Relaxed crystal structures

CaNdO2 (I41/amd), relaxed in r2SCAN:
{"group": "I4_1/amd", "origin": 1, "cell": {"a": 4.926, "c": 9.834}, "sites": [["Nd", "4a", 0, 0, 0], ["Ca", "4b", 0, 0, 0.5], ["O", "8e", 0, 0, 0.2565]]}

NdO (Fm-3m), relaxed in r2SCAN:
{"group": "Fm-3m", "cell": {"a": 5.029}, "sites": [["Nd", "4a", 0, 0, 0], ["O", "4b", 0.5, 0.5, 0.5]]}

NaCaNb2O6 (Pmn21), relaxed in r2SCAN:
{"group": "Pmn2_1", "cell": {"a": 7.83, "b": 5.579, "c": 5.484}, "sites": [["Ca", "2a", 0, 0.7957, 0.992], ["Na", "2a", 0, 0.2801, 0.5051], ["Nb", "4b", 0.7499, 0.7468, 0.4997], ["O", "2a", 0, 0.2309, 0.0709], ["O", "2a", 0, 0.7313, 0.4203], ["O", "4b", 0.7865, 0.0382, 0.7103], ["O", "4b", 0.7083, 0.455, 0.2969]]}

NaCaTa2O6 (Pmn21), relaxed in r2SCAN:
{"group": "Pmn2_1", "cell": {"a": 7.837, "b": 5.569, "c": 5.488}, "sites": [["Ca", "2a", 0, 0.7932, 0.993], ["Na", "2a", 0, 0.2781, 0.5032], ["Ta", "4b", 0.7499, 0.7473, 0.499], ["O", "2a", 0, 0.2325, 0.0665], ["O", "2a", 0, 0.7329, 0.424], ["O", "4b", 0.7844, 0.0382, 0.7096], ["O", "4b", 0.7108, 0.4556, 0.2953]]}

KCaTa2O6 (Pmn21), relaxed in r2SCAN:
{"group": "Pmn2_1", "cell": {"a": 7.967, "b": 5.622, "c": 5.594}, "sites": [["Ca", "2a", 0, 0.7842, 0.995], ["K", "2a", 0, 0.2578, 0.495], ["Ta", "4b", 0.7502, 0.7473, 0.494], ["O", "2a", 0, 0.238, 0.0215], ["O", "2a", 0, 0.7445, 0.4438], ["O", "4b", 0.7626, 0.0228, 0.7216], ["O", "4b", 0.7229, 0.4646, 0.2802]]}

NaCa3Nb4O12 (Pm), relaxed in r2SCAN:
{"group": "Pm", "cell": {"a": 5.605, "b": 7.863, "c": 5.494, "beta": 89.77}, "sites": [["Ca", "1a", 0.049, 0, 0.991], ["Ca", "1a", 0.5486, 0, 0.5072], ["Ca", "1b", 0.4549, 0.5, 0.4934], ["Na", "1b", 0.9688, 0.5, 0.0049], ["Nb", "2c", 0.0001, 0.2521, 0.4984], ["Nb", "2c", 0.5029, 0.2518, 0.0012], ["O", "1a", 0.4767, 0, 0.0801], ["O", "1a", 0.9801, 0, 0.4167], ["O", "1b", 0.0199, 0.5, 0.5731], ["O", "1b", 0.5244, 0.5, 0.9221], ["O", "2c", 0.2955, 0.209, 0.7034], ["O", "2c", 0.7928, 0.2014, 0.7943], ["O", "2c", 0.2103, 0.2884, 0.2066], ["O", "2c", 0.7007, 0.2859, 0.303]]}

NaSrCa2Nb4O12 (Pm), relaxed in r2SCAN:
{"group": "Pm", "cell": {"a": 5.607, "b": 7.935, "c": 5.553, "beta": 89.75}, "sites": [["Ca", "1a", 0.044, 0, 0.992], ["Sr", "1a", 0.5327, 0, 0.4997], ["Ca", "1b", 0.4636, 0.5, 0.4918], ["Na", "1b", 0.9812, 0.5, -0.0038], ["Nb", "2c", 0.004, 0.2538, 0.4947], ["Nb", "2c", 0.5073, 0.254, -0.0048], ["O", "1a", 0.4766, 0, 0.0481], ["O", "1a", 1.0042, 0, 0.4224], ["O", "1b", 0.0109, 0.5, 0.5583], ["O", "1b", 0.5337, 0.5, 0.9257], ["O", "2c", 0.2943, 0.2276, 0.7052], ["O", "2c", 0.7975, 0.2057, 0.7885], ["O", "2c", 0.2191, 0.2865, 0.2076], ["O", "2c", 0.7076, 0.28, 0.2942]]}

SrCaV2O6 (Pmn21), relaxed in r2SCAN:
{"group": "Pmn2_1", "cell": {"a": 7.589, "b": 5.387, "c": 5.395}, "sites": [["Ca", "2a", 0, 0.7654, 0.997], ["Sr", "2a", 0, 0.2569, 0.5024], ["V", "4b", 0.7497, 0.7494, 0.5018], ["O", "2a", 0, 0.2452, 0.0364], ["O", "2a", 0, 0.7479, 0.4501], ["O", "4b", 0.7698, 0.0097, 0.7421], ["O", "4b", 0.7249, 0.4809, 0.2715]]}

NaSrCa2Nb4O12 (Pmmn), relaxed in r2SCAN:
{"group": "Pmmn", "origin": 2, "cell": {"a": 7.965, "b": 7.89, "c": 7.868}, "sites": [["Na", "2a", 0.25, 0.25, 0.2442], ["Sr", "2a", 0.25, 0.25, 0.7442], ["Ca", "2b", 0.25, 0.75, 0.2768], ["Ca", "2b", 0.25, 0.75, 0.7642], ["Nb", "4c", 0, 0, 0], ["Nb", "4d", 0, 0, 0.5], ["O", "4e", 0.25, -0.0115, 0.9612], ["O", "4e", 0.25, 0.9603, 0.5363], ["O", "4f", 1.0115, 0.25, 0.0467], ["O", "4f", 0.0366, 0.25, 0.4644], ["O", "8g", 0.0286, 0.9514, 0.2498]]}

NaCa3Nb4O12 (Pmmn), relaxed in r2SCAN:
{"group": "Pmmn", "origin": 2, "cell": {"a": 7.931, "b": 7.862, "c": 7.847}, "sites": [["Na", "2a", 0.25, 0.25, 0.2369], ["Ca", "2a", 0.25, 0.25, 0.7393], ["Ca", "2b", 0.25, 0.75, 0.2123], ["Ca", "2b", 0.25, 0.75, 0.7309], ["Nb", "4c", 0, 0, 0], ["Nb", "4d", 0, 0, 0.5], ["O", "4e", 0.25, 0.0437, 0.9746], ["O", "4e", 0.25, 0.9961, 0.5443], ["O", "4f", 0.9542, 0.25, 0.0443], ["O", "4f", 0.0085, 0.25, 0.4511], ["O", "8g", 0.0298, 0.9498, 0.2502]]}
